Relaxed structures: Pm-3m Ca3SnO(110) on Fm-3m SrTe(100)

2 cells of Ca3SnO(110) on 3 of SrTe(100), with [001] along [011]; the film is strained by +4.2% and −1.8% in the plane and −0.1% along its normal. The learned potential PET-MAD placed the film on the substrate, for up to three pairs of terminations. DFT then relaxed up to 6 Å on each side of the interface, with the rest of the substrate held and the rest of the film rigid, and the same atoms of each slab alone.

The interface (42 Ca, 14 O, 14 Sn, 18 Sr and 18 Te atoms), relaxed in r2SCAN+rVV10:
106
Lattice="4.723 0 0 0 14.169 0 0 0 56" pbc="T T F"
Te 0.004 0.004 6.74
Te 0.004 4.727 6.74
Te 0.004 9.45 6.74
Sr 2.368 2.364 6.867
Sr 2.368 7.087 6.867
Sr 2.368 11.81 6.867
Sr 0.007 0.005 10.082
Te 2.365 2.365 10.125
Sr 0.007 4.728 10.082
Te 2.365 7.089 10.125
Sr 0.007 9.45 10.082
Te 2.365 11.812 10.125
Te 0 0 13.432
Sr 2.361 2.361 13.432
Te 0 4.723 13.432
Sr 2.361 7.085 13.432
Te 0 9.446 13.432
Sr 2.361 11.807 13.432
Sr 0 0 16.772
Te 2.361 2.361 16.772
Sr 0 4.723 16.772
Te 2.361 7.085 16.772
Sr 0 9.446 16.772
Te 2.361 11.807 16.772
Te 4.706 0.029 20.016
Sr 2.346 7.062 20.086
Te 4.706 9.453 20.094
Sr 2.345 11.81 20.061
Sr 2.345 2.4 20.183
Te 4.707 4.713 20.244
Sr 4.691 14.116 23.198
Te 2.332 7.172 23.338
Sr 4.694 9.588 23.391
Te 2.33 11.87 23.368
Te 2.331 2.205 23.711
Sr 4.69 4.664 23.84
Ca 2.316 13.774 26.177
Ca 2.314 6.811 26.328
Ca 4.674 1.793 27.448
Sn 4.675 5.275 27.54
O 2.312 1.484 27.621
Sn 4.676 12.385 27.584
O 2.312 8.611 27.712
Ca 4.674 8.894 27.688
Ca 2.312 3.503 29.024
Ca 2.312 10.673 29.08
Ca 2.311 0.027 29.36
Ca 2.311 7.096 29.438
Sn 4.673 1.776 30.934
Ca 4.673 5.187 30.936
O 2.311 5.279 30.981
Sn 4.673 8.863 30.97
Ca 4.673 12.337 30.96
O 2.311 12.361 30.979
Ca 2.312 3.499 32.64
Ca 2.31 7.044 32.642
Ca 2.312 10.584 32.64
Ca 2.31 14.129 32.642
O 2.311 1.73 34.342
Ca 4.673 1.73 34.34
Sn 4.672 5.272 34.34
O 2.311 8.815 34.342
Ca 4.673 8.815 34.34
Sn 4.672 12.356 34.34
Ca 2.31 3.502 36.04
Ca 2.312 7.042 36.038
Ca 2.31 10.586 36.04
Ca 2.312 14.126 36.038
Sn 4.672 1.73 37.738
O 2.311 5.272 37.74
Ca 4.673 5.272 37.739
Sn 4.672 8.814 37.738
O 2.311 12.357 37.74
Ca 4.673 12.357 37.739
Ca 2.312 3.499 39.436
Ca 2.31 7.044 39.438
Ca 2.312 10.584 39.436
Ca 2.31 14.129 39.438
O 2.311 1.73 41.138
Ca 4.673 1.73 41.137
Sn 4.672 5.272 41.136
O 2.311 8.815 41.138
Ca 4.673 8.815 41.137
Sn 4.672 12.356 41.136
Ca 2.31 3.502 42.837
Ca 2.312 7.042 42.835
Ca 2.31 10.586 42.837
Ca 2.312 14.126 42.835
Sn 4.67 1.788 44.513
Ca 4.671 5.222 44.515
O 2.309 5.275 44.473
Sn 4.67 8.873 44.513
Ca 4.671 12.306 44.515
O 2.309 12.36 44.473
Ca 2.31 0.019 46.086
Ca 2.31 7.104 46.086
Ca 2.312 3.569 46.422
Ca 2.312 10.653 46.422
Sn 4.671 5.301 47.842
Sn 4.671 12.385 47.842
O 2.305 1.45 47.923
O 2.305 8.534 47.923
Ca 4.67 1.779 47.956
Ca 4.67 8.863 47.956
Ca 2.308 6.652 49.261
Ca 2.308 13.736 49.261

The strained slab of Pm-3m Ca3SnO(110) alone (42 Ca, 14 O and 14 Sn atoms), relaxed in r2SCAN+rVV10:
70
Lattice="4.723 0 0 0 14.169 0 0 0 38.4" pbc="T T F"
Ca 2.301 6.611 7.691
Ca 2.301 13.696 7.691
O 2.3 1.399 9.017
Ca 4.663 1.744 8.996
O 2.3 8.484 9.017
Ca 4.663 8.829 8.996
Sn 4.663 5.266 9.106
Sn 4.663 12.35 9.106
Ca 2.301 3.522 10.538
Ca 2.301 10.606 10.538
Ca 2.301 7.072 10.846
Ca 2.301 14.157 10.846
Sn 4.663 1.755 12.398
Ca 4.663 5.204 12.43
Sn 4.663 8.84 12.398
Ca 4.663 12.288 12.43
O 2.302 5.253 12.451
O 2.302 12.337 12.451
Ca 2.303 3.474 14.101
Ca 2.302 7.019 14.103
Ca 2.303 10.559 14.101
Ca 2.302 14.103 14.103
O 2.303 1.705 15.803
Ca 4.664 1.705 15.802
Sn 4.664 5.247 15.801
O 2.303 8.79 15.803
Ca 4.664 8.79 15.802
Sn 4.664 12.331 15.801
Ca 2.302 3.477 17.502
Ca 2.303 7.016 17.5
Ca 2.302 10.561 17.502
Ca 2.303 14.101 17.5
Sn 4.664 1.704 19.2
O 2.303 5.247 19.201
Ca 4.664 5.247 19.2
Sn 4.664 8.789 19.2
O 2.303 12.332 19.201
Ca 4.664 12.332 19.2
Ca 2.303 3.474 20.898
Ca 2.302 7.019 20.9
Ca 2.303 10.559 20.898
Ca 2.302 14.103 20.9
O 2.303 1.705 22.6
Ca 4.664 1.705 22.599
Sn 4.664 5.247 22.598
O 2.303 8.79 22.6
Ca 4.664 8.79 22.599
Sn 4.664 12.331 22.598
Ca 2.302 3.477 24.298
Ca 2.303 7.016 24.296
Ca 2.302 10.561 24.298
Ca 2.303 14.101 24.296
O 2.3 5.25 25.935
O 2.3 12.334 25.935
Sn 4.661 1.763 25.975
Ca 4.663 5.197 25.976
Sn 4.661 8.847 25.975
Ca 4.663 12.281 25.976
Ca 2.302 7.079 27.547
Ca 2.302 14.163 27.547
Ca 2.304 3.544 27.883
Ca 2.304 10.628 27.883
Sn 4.662 5.276 29.303
Sn 4.662 12.36 29.303
O 2.296 1.425 29.385
Ca 4.662 1.754 29.417
O 2.296 8.509 29.385
Ca 4.662 8.838 29.417
Ca 2.299 6.627 30.722
Ca 2.299 13.711 30.722
